Relaxed crystal structures

Al(OH)F2 (C2/c), relaxed in r2SCAN:
{"group": "C2/c", "cell": {"a": 8.362, "b": 4.779, "c": 5.122, "beta": 123.36}, "sites": [["Al", "4c", 0.25, 0.25, 0], ["O", "4e", 0, 0.6249, 0.25], ["H", "4e", 0, 0.4231, 0.25], ["F", "8f", 0.1888, 0.0554, 0.2459]]}

Al(OH)F2 (I41/amd), relaxed in r2SCAN:
{"group": "I4_1/amd", "origin": 2, "cell": {"a": 6.938, "c": 9.766}, "sites": [["Al", "8c", 0, 0, 0], ["O", "8e", 0, 0.25, 0.0682], ["H", "8e", 0, 0.25, 0.1665], ["F", "16g", 0.1842, 0.4342, 0.875]]}

Al(OH)F2 (C2/m), relaxed in r2SCAN:
{"group": "C2/m", "cell": {"a": 10.102, "b": 11.885, "c": 3.626, "beta": 90.58}, "sites": [["Al", "8j", 0.1749, 0.148, -0.0005], ["O", "8j", 0.1481, 0.3048, -0.0051], ["H", "8j", 0.0919, 0.3334, 0.1852], ["F", "4g", 0, 0.1174, 0], ["F", "4i", 0.2175, 0, -0.0016], ["F", "8j", 0.1714, 0.1434, 0.4994]]}

Al(OH)F2 (Cmm2), relaxed in r2SCAN:
{"group": "Cmm2", "cell": {"a": 10.928, "b": 11.513, "c": 3.619}, "sites": [["Al", "8f", 0.1648, 0.156, 0], ["O", "8f", 0.1647, 0.3194, -0.0059], ["H", "8f", 0.1234, 0.3544, 0.1999], ["F", "4e", 0, 0.1444, 0.0047], ["F", "4d", 0.1818, 0, 0.005], ["F", "8f", 0.1613, 0.1525, 0.5021]]}

Al(OH)F2 (Cc), relaxed in r2SCAN:
{"group": "Ia", "cell": {"a": 6.995, "b": 4.837, "c": 5.088, "beta": 94.88}, "sites": [["Al", "4a", 0, 0.0072, 0], ["F", "4a", 0.2498, 0.117, 0.0022], ["O", "4a", -0.0631, 0.1843, -0.3146], ["F", "4a", 0.0543, -0.3085, -0.1932], ["H", "4a", -0.1542, 0.0783, -0.4258]]}

Al(OH)F2 (C2), relaxed in r2SCAN:
{"group": "C2", "cell": {"a": 8.477, "b": 4.987, "c": 5.099, "beta": 123.46}, "sites": [["Al", "4c", 0.2498, 0, 0.2399], ["O", "4c", 0.2038, 0.6835, 0.0239], ["H", "4c", 0.1899, 0.5482, 0.145], ["F", "2a", 0, 0.0927, 0], ["F", "2b", 0, 0.428, 0.5], ["F", "4c", 0.2171, 0.8068, 0.5253]]}

Al(OH)F2 (P1), relaxed in r2SCAN:
{"group": "P1", "cell": {"a": 7.03, "b": 4.907, "c": 5.085, "alpha": 90.28, "beta": 94.27, "gamma": 89.87}, "sites": [["Al", "1a", 0, 0, 0], ["Al", "1a", -0.0001, 0.4906, 0.4973], ["Al", "1a", 0.5027, 0.5079, 0.513], ["Al", "1a", 0.5023, 0.0084, -0.0007], ["F", "1a", 0.2503, 0.0881, 0.0182], ["F", "1a", 0.7475, 0.8857, 1.0017], ["F", "1a", 0.7509, 0.6108, 0.4991], ["F", "1a", 0.2512, 0.4066, 0.4903], ["O", "1a", 0.9467, 0.1825, 0.686], ["O", "1a", 0.9386, 0.3066, 0.1863], ["F", "1a", 0.0473, 0.8021, 0.3041], ["F", "1a", 0.0475, 0.6904, 0.8022], ["H", "1a", 0.8648, 0.0721, 0.5685], ["H", "1a", 0.8533, 0.4111, 0.0686], ["O", "1a", 0.5491, 0.3309, 0.8309], ["O", "1a", 0.4416, 0.8239, 0.6881], ["F", "1a", 0.458, 0.6983, 0.1968], ["F", "1a", 0.5495, 0.202, 0.3148], ["H", "1a", 0.5167, 0.4682, 0.9577], ["H", "1a", 0.3359, 0.9148, 0.594]]}
